Relaxed surfaces of Ti8C4N (R-3m)

Miller indices refer to the conventional cell with roughly a = 6.1 Å, c = 14.7 Å. A slab's termination, or an adsorbate's site, needn't be the most stable one. Unless it was free, the lattice is the bulk crystal's, which may come from another functional.

A (0001) slab with H added as an adsorbate (C16HN4Ti32), relaxed in RPBE with the first 27 atoms held:
53
Lattice="6.1563 0 0 0 10.663 0 0 0 24.5948" pbc="T T F"
N 0 0.007 6.331
Ti 1.445 0.834 7.374
Ti 4.711 0.834 7.374
Ti 0 3.573 7.42
Ti 3.078 8.862 7.419
Ti 0 9.001 7.365
Ti 3.078 3.5 7.46
Ti 1.493 6.248 7.466
Ti 4.664 6.248 7.466
C 1.546 4.442 8.534
C 4.61 4.442 8.534
C 3.078 7.11 8.537
C 0 1.772 8.565
C 3.078 1.784 8.561
C 0 7.108 8.617
C 1.542 9.777 8.562
C 4.615 9.777 8.562
Ti 3.078 5.338 9.716
Ti 3.078 10.612 9.747
Ti 1.488 2.686 9.766
Ti 4.668 2.686 9.766
Ti 0 5.263 9.786
Ti 1.584 8.034 9.772
Ti 4.572 8.034 9.772
Ti 0 10.659 9.796
N 0 3.539 11.047
N 3.078 8.901 11.048
Ti 3.078 1.78 12.302
Ti 1.49 4.406 12.33
Ti 4.666 4.406 12.33
Ti 3.078 7.174 12.304
Ti 1.597 9.754 12.331
Ti 4.559 9.754 12.331
Ti 0 1.829 12.352
Ti 0 7.089 12.383
C 3.078 0.013 13.53
C 1.537 2.659 13.538
C 4.62 2.659 13.538
C 3.078 5.326 13.481
C 0 10.653 13.529
C 0 5.318 13.562
C 1.525 7.997 13.553
C 4.631 7.997 13.553
Ti 1.598 6.203 14.632
Ti 4.559 6.203 14.632
Ti 0 8.951 14.63
Ti 1.637 0.933 14.731
Ti 4.519 0.933 14.731
Ti 3.078 3.427 14.732
Ti 0 3.579 14.679
Ti 3.078 8.831 14.672
H 3.078 7.093 15.687
N 3.078 1.766 15.775

A (0001) slab with H added as an adsorbate (C16HN4Ti32), relaxed in RPBE with the first 27 atoms held:
53
Lattice="6.1563 0 0 0 10.663 0 0 0 24.5948" pbc="T T F"
N 0 0.007 6.331
Ti 1.445 0.834 7.374
Ti 4.711 0.834 7.374
Ti 0 3.573 7.42
Ti 3.078 8.862 7.419
Ti 0 9.001 7.365
Ti 3.078 3.5 7.46
Ti 1.493 6.248 7.466
Ti 4.664 6.248 7.466
C 1.546 4.442 8.534
C 4.61 4.442 8.534
C 3.078 7.11 8.537
C 0 1.772 8.565
C 3.078 1.784 8.561
C 0 7.108 8.617
C 1.542 9.777 8.562
C 4.615 9.777 8.562
Ti 3.078 5.338 9.716
Ti 3.078 10.612 9.747
Ti 1.488 2.686 9.766
Ti 4.668 2.686 9.766
Ti 0 5.263 9.786
Ti 1.584 8.034 9.772
Ti 4.572 8.034 9.772
Ti 0 10.659 9.796
N 0 3.539 11.047
N 3.078 8.901 11.048
Ti 3.078 1.774 12.299
Ti 1.509 4.403 12.307
Ti 4.647 4.403 12.307
Ti 3.078 7.177 12.321
Ti 1.591 9.759 12.334
Ti 4.565 9.759 12.334
Ti 0 1.834 12.355
Ti 0 7.146 12.365
C 0 5.348 13.427
C 0 0.003 13.539
C 3.078 0.008 13.542
C 1.532 2.673 13.537
C 4.624 2.673 13.537
C 3.078 5.345 13.512
C 1.534 8.003 13.579
C 4.622 8.003 13.579
Ti 1.522 6.173 14.627
Ti 4.634 6.173 14.627
Ti 0 8.955 14.641
Ti 1.634 0.956 14.724
Ti 4.522 0.956 14.724
Ti 3.078 3.447 14.713
Ti 0 3.669 14.657
Ti 3.078 8.868 14.679
N 3.078 1.789 15.767
H 0 5.34 15.825

A (0001) slab with H added as an adsorbate (C16HN4Ti32), relaxed in RPBE with the first 27 atoms held:
53
Lattice="6.1563 0 0 0 10.663 0 0 0 24.5948" pbc="T T F"
N 0 0.007 6.331
Ti 1.445 0.834 7.374
Ti 4.711 0.834 7.374
Ti 0 3.573 7.42
Ti 3.078 8.862 7.419
Ti 0 9.001 7.365
Ti 3.078 3.5 7.46
Ti 1.493 6.248 7.466
Ti 4.664 6.248 7.466
C 1.546 4.442 8.534
C 4.61 4.442 8.534
C 3.078 7.11 8.537
C 0 1.772 8.565
C 3.078 1.784 8.561
C 0 7.108 8.617
C 1.542 9.777 8.562
C 4.615 9.777 8.562
Ti 3.078 5.338 9.716
Ti 3.078 10.612 9.747
Ti 1.488 2.686 9.766
Ti 4.668 2.686 9.766
Ti 0 5.263 9.786
Ti 1.584 8.034 9.772
Ti 4.572 8.034 9.772
Ti 0 10.659 9.796
N 0 3.539 11.047
N 3.078 8.901 11.048
Ti 0 1.829 12.34
Ti 3.078 1.778 12.341
Ti 1.494 4.404 12.321
Ti 4.663 4.404 12.321
Ti 3.078 7.176 12.312
Ti 1.591 9.755 12.33
Ti 4.565 9.755 12.33
Ti 0 7.107 12.378
C 3.078 0.005 13.541
C 1.538 2.662 13.537
C 4.618 2.662 13.537
C 3.078 5.334 13.476
C 0 10.658 13.527
C 0 5.332 13.551
C 1.532 7.998 13.563
C 4.624 7.998 13.563
Ti 1.585 6.19 14.627
Ti 4.571 6.189 14.627
Ti 0 8.947 14.633
Ti 1.599 0.927 14.699
Ti 4.557 0.927 14.698
Ti 3.078 3.477 14.702
Ti 0 3.572 14.66
Ti 3.078 8.87 14.668
N 3.078 1.778 15.91
H 3.079 1.773 16.935
